Relaxed crystal structures

LaRh2P (Cmcm), relaxed in r2SCAN:
{"group": "Cmcm", "cell": {"a": 4.014, "b": 18.321, "c": 3.981}, "sites": [["La", "4c", 0, 0.0995, 0.25], ["Rh", "4c", 0, 0.4484, 0.25], ["Rh", "4c", 0, 0.7505, 0.25], ["P", "4c", 0, 0.3222, 0.25]]}

Th2RhP (Cmcm), relaxed in r2SCAN:
{"group": "Cmcm", "cell": {"a": 3.977, "b": 23.554, "c": 4.167}, "sites": [["Th", "4c", 0, 0.0651, 0.25], ["Th", "4c", 0, 0.3137, 0.25], ["Rh", "4c", 0, 0.4535, 0.25], ["P", "4c", 0, 0.1893, 0.25]]}

CaRh2P (Cmcm), relaxed in r2SCAN:
{"group": "Cmcm", "cell": {"a": 4.013, "b": 17.31, "c": 3.948}, "sites": [["Ca", "4c", 0, 0.0968, 0.25], ["Rh", "4c", 0, 0.453, 0.25], ["Rh", "4c", 0, 0.7498, 0.25], ["P", "4c", 0, 0.3256, 0.25]]}

CaRhPdSi (Cmcm), relaxed in r2SCAN:
{"group": "Cmcm", "cell": {"a": 4.051, "b": 17.578, "c": 4.1}, "sites": [["Ca", "4c", 0, 0.1006, 0.25], ["Pd", "4c", 0, 0.452, 0.25], ["Rh", "4c", 0, 0.75, 0.25], ["Si", "4c", 0, 0.3191, 0.25]]}

LaRhPdP (Cmcm), relaxed in r2SCAN:
{"group": "Cmcm", "cell": {"a": 3.986, "b": 18.798, "c": 4.029}, "sites": [["La", "4c", 0, 0.1073, 0.25], ["Pd", "4c", 0, 0.45, 0.25], ["Rh", "4c", 0, 0.7514, 0.25], ["P", "4c", 0, 0.3197, 0.25]]}

NaRhPtSi (Cmcm), relaxed in r2SCAN:
{"group": "Cmcm", "cell": {"a": 4.096, "b": 16.702, "c": 4.121}, "sites": [["Na", "4c", 0, 0.0953, 0.25], ["Pt", "4c", 0, 0.4538, 0.25], ["Rh", "4c", 0, 0.7493, 0.25], ["Si", "4c", 0, 0.3192, 0.25]]}

NaRhIrP (Cmcm), relaxed in PBEsol:
{"group": "Cmcm", "cell": {"a": 4.073, "b": 16.378, "c": 3.982}, "sites": [["Na", "4c", 0, 0.0957, 0.25], ["Ir", "4c", 0, 0.4587, 0.25], ["Rh", "4c", 0, 0.7507, 0.25], ["P", "4c", 0, 0.3247, 0.25]]}

SrRhPtSi (Cmcm), relaxed in r2SCAN:
{"group": "Cmcm", "cell": {"a": 4.208, "b": 17.568, "c": 4.187}, "sites": [["Sr", "4c", 0, 0.0987, 0.25], ["Pt", "4c", 0, 0.451, 0.25], ["Rh", "4c", 0, 0.7507, 0.25], ["Si", "4c", 0, 0.3168, 0.25]]}

YRhAuSi (Cmcm), relaxed in PBEsol:
{"group": "Cmcm", "cell": {"a": 3.927, "b": 18.373, "c": 4.057}, "sites": [["Y", "4c", 0, 0.1127, 0.25], ["Au", "4c", 0, 0.4518, 0.25], ["Rh", "4c", 0, 0.7491, 0.25], ["Si", "4c", 0, 0.3193, 0.25]]}

YRhAgSi (Cmcm), relaxed in PBEsol:
{"group": "Cmcm", "cell": {"a": 3.923, "b": 18.573, "c": 4.054}, "sites": [["Y", "4c", 0, 0.1182, 0.25], ["Ag", "4c", 0, 0.4544, 0.25], ["Rh", "4c", 0, 0.749, 0.25], ["Si", "4c", 0, 0.3198, 0.25]]}

LaRhAuSi (Cmcm), relaxed in PBEsol:
{"group": "Cmcm", "cell": {"a": 4.057, "b": 18.849, "c": 4.121}, "sites": [["La", "4c", 0, 0.1118, 0.25], ["Au", "4c", 0, 0.4515, 0.25], ["Rh", "4c", 0, 0.7498, 0.25], ["Si", "4c", 0, 0.3155, 0.25]]}

LaRhPdP (Cmcm), relaxed in PBEsol:
{"group": "Cmcm", "cell": {"a": 3.95, "b": 18.606, "c": 3.986}, "sites": [["La", "4c", 0, 0.1072, 0.25], ["Pd", "4c", 0, 0.4503, 0.25], ["Rh", "4c", 0, 0.751, 0.25], ["P", "4c", 0, 0.3206, 0.25]]}

CeRhAuSi (Cmcm), relaxed in r2SCAN:
{"group": "Cmcm", "cell": {"a": 4.051, "b": 18.877, "c": 4.138}, "sites": [["Ce", "4c", 0, 0.1122, 0.25], ["Au", "4c", 0, 0.4512, 0.25], ["Rh", "4c", 0, 0.7496, 0.25], ["Si", "4c", 0, 0.3155, 0.25]]}
